Relaxed crystal structures

Cu3Ga3SiSe8 (P-4), relaxed in HSE06:
{"group": "P-4", "cell": {"a": 5.66, "c": 10.662}, "sites": [["Cu", "1a", 0, 0, 0], ["Cu", "2g", 0, 0.5, 0.2616], ["Ga", "1c", 0.5, 0.5, 0], ["Ga", "2g", 0, 0.5, 0.7413], ["Si", "1b", 0, 0, 0.5], ["Se", "4h", 0.2479, 0.2439, 0.3905], ["Se", "4h", 0.2519, 0.7483, 0.13]]}

Cu3Al3SiSe8 (P-4), relaxed in HSE06:
{"group": "P-4", "cell": {"a": 5.65, "c": 10.628}, "sites": [["Cu", "1a", 0, 0, 0], ["Cu", "2g", 0, 0.5, 0.2604], ["Al", "1c", 0.5, 0.5, 0], ["Al", "2g", 0, 0.5, 0.7416], ["Si", "1b", 0, 0, 0.5], ["Se", "4h", 0.2488, 0.2416, 0.3889], ["Se", "4h", 0.2575, 0.7485, 0.1297]]}

Cu3Ga3SiTe8 (P-4), relaxed in HSE06:
{"group": "P-4", "cell": {"a": 6.072, "c": 11.633}, "sites": [["Cu", "1a", 0, 0, 0], ["Cu", "2g", 0, 0.5, 0.2605], ["Ga", "1c", 0.5, 0.5, 0], ["Ga", "2g", 0, 0.5, 0.7438], ["Si", "1b", 0, 0, 0.5], ["Te", "4h", 0.2514, 0.2536, 0.388], ["Te", "4h", 0.2435, 0.7477, 0.1292]]}

Cu3In3SiSe8 (P-4), relaxed in HSE06:
{"group": "P-4", "cell": {"a": 5.834, "c": 11.043}, "sites": [["Cu", "1a", 0, 0, 0], ["Cu", "2g", 0, 0.5, 0.2658], ["In", "1c", 0.5, 0.5, 0], ["In", "2g", 0, 0.5, 0.7349], ["Si", "1b", 0, 0, 0.5], ["Se", "4h", 0.2292, 0.2521, 0.1328], ["Se", "4h", 0.2299, 0.7474, 0.3981]]}

Ag3Ga3SiSe8 (P-4), relaxed in HSE06:
{"group": "P-4", "cell": {"a": 6.017, "c": 10.545}, "sites": [["Ag", "1a", 0, 0, 0], ["Ag", "2g", 0, 0.5, 0.2651], ["Ga", "1c", 0.5, 0.5, 0], ["Ga", "2g", 0, 0.5, 0.7383], ["Si", "1b", 0, 0, 0.5], ["Se", "4h", 0.2521, 0.2172, 0.3956], ["Se", "4h", 0.2832, 0.749, 0.1316]]}

Ag3Ga3SiS8 (P-4), relaxed in HSE06:
{"group": "P-4", "cell": {"a": 5.764, "c": 9.961}, "sites": [["Ag", "1a", 0, 0, 0], ["Ag", "2g", 0, 0.5, 0.2632], ["Ga", "1c", 0.5, 0.5, 0], ["Ga", "2g", 0, 0.5, 0.7372], ["Si", "1b", 0, 0, 0.5], ["S", "4h", 0.2464, 0.2073, 0.3943], ["S", "4h", 0.2911, 0.7496, 0.1317]]}
